Relaxed structures: P42/nmc HfO2(101) on P-3m1 HfS2(0001)

1 cell of HfO2(101) on 2 of HfS2(0001), with [010] along [11-20]; the film is strained by +1.8% and +0.4% in the plane and −0.9% along its normal. The learned potential PET-MAD placed the film on the substrate, for up to three pairs of terminations. DFT then relaxed up to 6 Å on each side of the interface, with the rest of the substrate held and the rest of the film rigid, and the same atoms of each slab alone.

The interface (22 Hf, 28 O and 16 S atoms), relaxed in r2SCAN+rVV10:
66
Lattice="3.6298 0 0 0 6.287 0 0 0 56" pbc="T T F"
S 1.813 1.04 7.044
S 3.628 4.183 7.044
Hf 1.81 3.13 8.479
Hf 3.624 6.273 8.479
S 3.626 2.088 9.914
S 1.812 5.232 9.914
S 1.815 1.048 12.925
S 0 4.191 12.925
Hf 0 0 14.361
Hf 1.815 3.143 14.361
S 0 2.096 15.797
S 1.815 5.239 15.797
S 1.815 1.048 18.81
S 0 4.191 18.81
Hf 0 0 20.246
Hf 1.815 3.143 20.246
S 0 2.096 21.682
S 1.815 5.239 21.682
S 1.818 1.093 24.637
S 0.003 4.178 24.675
Hf 0.001 0.014 26.043
Hf 1.816 3.158 26.139
S 0.009 2.076 27.547
S 1.814 5.291 27.498
O 1.941 3.308 29.866
O 3.558 6.114 30.148
Hf 1.75 5.155 30.7
Hf 3.445 2.061 30.789
O 1.694 1.24 31.359
O 0.069 3.928 31.613
O 1.853 5.353 32.737
O 3.517 1.793 33.014
Hf 1.69 0.933 33.578
Hf 3.542 4.084 33.638
O 1.74 3.237 34.192
O 0.004 5.952 34.479
O 1.767 1.099 35.641
O 3.58 3.793 35.945
Hf 1.763 2.958 36.499
Hf 3.582 6.103 36.532
O 1.766 5.274 37.096
O 3.583 1.676 37.391
O 1.767 3.134 38.547
O 3.58 5.828 38.85
Hf 3.582 1.851 39.437
Hf 1.763 4.993 39.404
O 1.766 1.022 40.001
O 3.583 3.71 40.296
O 1.767 5.169 41.452
O 3.58 1.576 41.756
Hf 1.763 0.741 42.309
Hf 3.582 3.886 42.343
O 1.766 3.057 42.907
O 3.583 5.745 43.201
O 1.766 0.887 44.367
O 3.581 3.604 44.649
Hf 1.763 2.756 45.199
Hf 3.587 5.924 45.27
O 1.772 5.056 45.836
O 3.578 1.504 46.114
O 1.759 2.906 47.235
O 3.589 5.603 47.482
Hf 1.784 4.767 48.045
Hf 3.579 1.711 48.166
O 1.769 0.755 48.746
O 3.56 3.57 48.99

The strained slab of P42/nmc HfO2(101) alone (14 Hf and 28 O atoms), relaxed in r2SCAN+rVV10:
42
Lattice="3.6298 0 0 0 6.287 0 0 0 33.6" pbc="T T F"
O 2.03 3.334 7.225
O 3.56 6.124 7.514
Hf 1.757 5.151 8.085
Hf 3.415 2.061 8.201
O 1.674 1.26 8.766
O 0.128 3.92 9.017
O 1.904 5.368 10.119
O 3.503 1.796 10.426
Hf 1.672 0.933 10.983
Hf 3.533 4.081 11.04
O 1.737 3.243 11.594
O 0.035 5.944 11.882
O 1.775 1.098 13.046
O 3.588 3.792 13.349
Hf 1.772 2.957 13.903
Hf 3.591 6.102 13.936
O 1.774 5.273 14.5
O 3.591 1.674 14.795
O 1.775 3.133 15.951
O 3.588 5.827 16.255
Hf 3.591 1.85 16.841
Hf 1.772 4.992 16.808
O 1.774 1.021 17.405
O 3.591 3.709 17.7
O 1.775 5.168 18.856
O 3.588 1.575 19.16
Hf 1.772 0.739 19.714
Hf 3.591 3.885 19.747
O 1.774 3.056 20.311
O 3.591 5.744 20.606
O 1.774 0.886 21.771
O 3.589 3.603 22.053
Hf 1.771 2.754 22.603
Hf 3.595 5.922 22.675
O 1.781 5.055 23.241
O 3.586 1.503 23.518
O 1.767 2.905 24.64
O 3.597 5.602 24.886
Hf 1.792 4.766 25.449
Hf 3.587 1.71 25.571
O 1.778 0.753 26.151
O 3.568 3.569 26.394
